Relaxed structures: In0.8125Ga0.1875As/In0.6875Al0.3125As0.5P0.5 on InP(001)

Each layer is strained to the substrate's lattice, and an alloy is one quasirandom cell.

A superlattice of the two layers (Al6As38Ga5In37P10), relaxed in r2SCAN:
96
Lattice="8.3226 0 0 0 8.3226 0 0 0 35.8178" pbc="T T T"
In 8.267 4.232 0.836
In 4.197 8.282 0.839
Ga 4.215 4.217 0.851
In 8.265 8.238 0.866
As 2.174 4.202 2.213
As 2.086 8.301 2.343
As 6.147 4.267 2.378
As 6.211 8.21 2.49
In 2.115 2.132 3.809
In 6.21 2.112 3.873
In 2.113 6.205 3.877
Ga 6.192 6.201 3.899
As 8.224 6.224 5.284
As 0.019 2.086 5.351
As 4.243 6.146 5.406
As 4.144 2.178 5.455
Ga 4.172 4.17 6.878
In 8.311 4.173 6.887
In 4.169 8.312 6.886
In 8.307 8.3 6.886
As 2.183 4.174 8.322
As 6.138 4.158 8.34
As 2.089 8.318 8.443
As 6.227 0.003 8.463
In 2.129 2.124 9.964
In 6.2 2.123 9.967
In 2.126 6.205 9.959
In 6.196 6.201 9.961
As 8.317 2.097 11.472
As 0.001 6.222 11.453
As 4.176 2.179 11.613
As 4.16 6.145 11.592
In 8.311 4.17 13.038
In 8.298 8.31 13.012
Ga 4.174 4.176 13.052
In 4.178 8.311 13.06
As 2.176 4.147 14.471
As 6.151 4.247 14.53
As 2.064 0.019 14.562
As 6.251 8.229 14.641
In 2.091 6.218 16.05
Ga 6.227 6.202 16.032
In 2.106 2.11 16.107
In 6.225 2.113 16.058
As 4.267 6.212 17.501
As 8.216 6.197 17.481
As 8.304 2.116 17.619
As 4.189 2.108 17.668
In 4.22 8.266 19.096
In 8.266 8.278 19.074
In 4.183 4.22 19.195
In 8.304 4.201 19.174
P 2.075 4.199 20.612
As 2.083 8.296 20.561
As 6.242 8.216 20.739
As 6.253 4.267 20.804
In 2.103 2.112 22.058
In 2.067 6.224 22.134
In 6.22 2.056 22.219
Al 6.273 6.268 22.223
P 8.256 6.337 23.543
As 4.237 6.232 23.638
As 0.059 1.989 23.665
As 4.1 2.094 23.756
In 0.013 4.242 25.003
Al 0.064 8.235 24.965
Al 4.095 8.285 25.01
Al 4.145 4.201 25.062
As 6.254 8.308 26.231
P 6.152 4.176 26.329
P 2.069 8.185 26.317
P 2.168 4.283 26.406
In 2.061 2.055 27.714
In 6.272 2.099 27.764
In 6.224 6.227 27.81
Al 2.094 6.253 27.758
P 0.12 6.24 29.112
P 4.036 6.251 29.143
P 0.014 2.084 29.226
As 4.157 2.075 29.272
In 0.062 4.197 30.647
In 0.015 8.288 30.645
In 4.104 4.25 30.715
In 4.152 8.235 30.713
As 2.071 0.003 32.246
P 2.059 4.176 32.202
As 6.268 4.297 32.194
As 6.257 8.189 32.251
In 6.23 2.103 33.632
In 2.098 2.149 33.723
In 2.036 6.192 33.73
Al 6.289 6.218 33.716
As 4.268 6.143 35.139
P 8.209 6.239 35.102
As 8.289 2.071 35.212
As 4.203 2.191 35.276
